Relaxed point defects in HfZr2Ni2 (C2/m)

Each is one defect in a periodic cell, named by the atoms that it adds and removes. Nearby atoms may have rearranged, and its site needn't be the most stable one. Unless it was free, the lattice is the bulk crystal's, which may come from another functional.

One interstitial N atom (Hf10NNi20Zr20), relaxed in r2SCAN with the lattice free:
51
Lattice="-2.6211 0 8.6498 6.3569 8.1689 -0.1198 -6.3568 8.169 0.1197" pbc="T T T"
Hf 4.674 8.167 -0.071
Hf 1.716 3.263 -0.033
Hf -1.702 6.532 0.041
Hf -1.702 9.801 0.041
Hf 1.716 13.071 -0.033
Ni 0.025 1.682 1.258
Ni 0.02 4.88 1.264
Ni 0.017 8.167 1.261
Ni 0.02 11.454 1.264
Ni 0.025 14.652 1.258
Ni 2.516 4.91 1.88
Ni 2.506 8.167 1.862
Ni 2.516 11.423 1.88
Ni -3.832 6.562 2.009
Ni -3.832 9.771 2.009
Zr -2.047 1.601 2.928
Zr -2.074 4.895 2.891
Zr -2.064 8.167 2.913
Zr -2.074 11.438 2.891
Zr -2.047 14.732 2.928
Zr 0.896 3.267 3.265
Zr 0.865 6.535 3.261
Zr 0.865 9.799 3.261
Zr 0.896 13.066 3.265
Zr -5.6 8.167 3.397
N 5.046 8.167 4.202
Zr 2.978 8.167 5.246
Zr -3.518 3.267 5.378
Zr -3.487 6.535 5.382
Zr -3.487 9.799 5.382
Zr -3.518 13.066 5.378
Zr -0.576 1.601 5.715
Zr -0.559 8.167 5.73
Zr -0.576 14.732 5.715
Zr -0.548 4.895 5.752
Zr -0.548 11.438 5.752
Ni 1.209 6.562 6.634
Ni 1.209 9.771 6.634
Ni -5.139 4.91 6.763
Ni -5.129 8.167 6.781
Ni -5.139 11.423 6.763
Ni -2.647 1.682 7.385
Ni -2.642 4.88 7.379
Ni -2.64 8.167 7.382
Ni -2.642 11.454 7.379
Ni -2.647 14.652 7.385
Hf -0.921 6.532 8.603
Hf -0.921 9.801 8.603
Hf -4.339 3.263 8.676
Hf -7.297 8.167 8.714
Hf -4.339 13.071 8.676
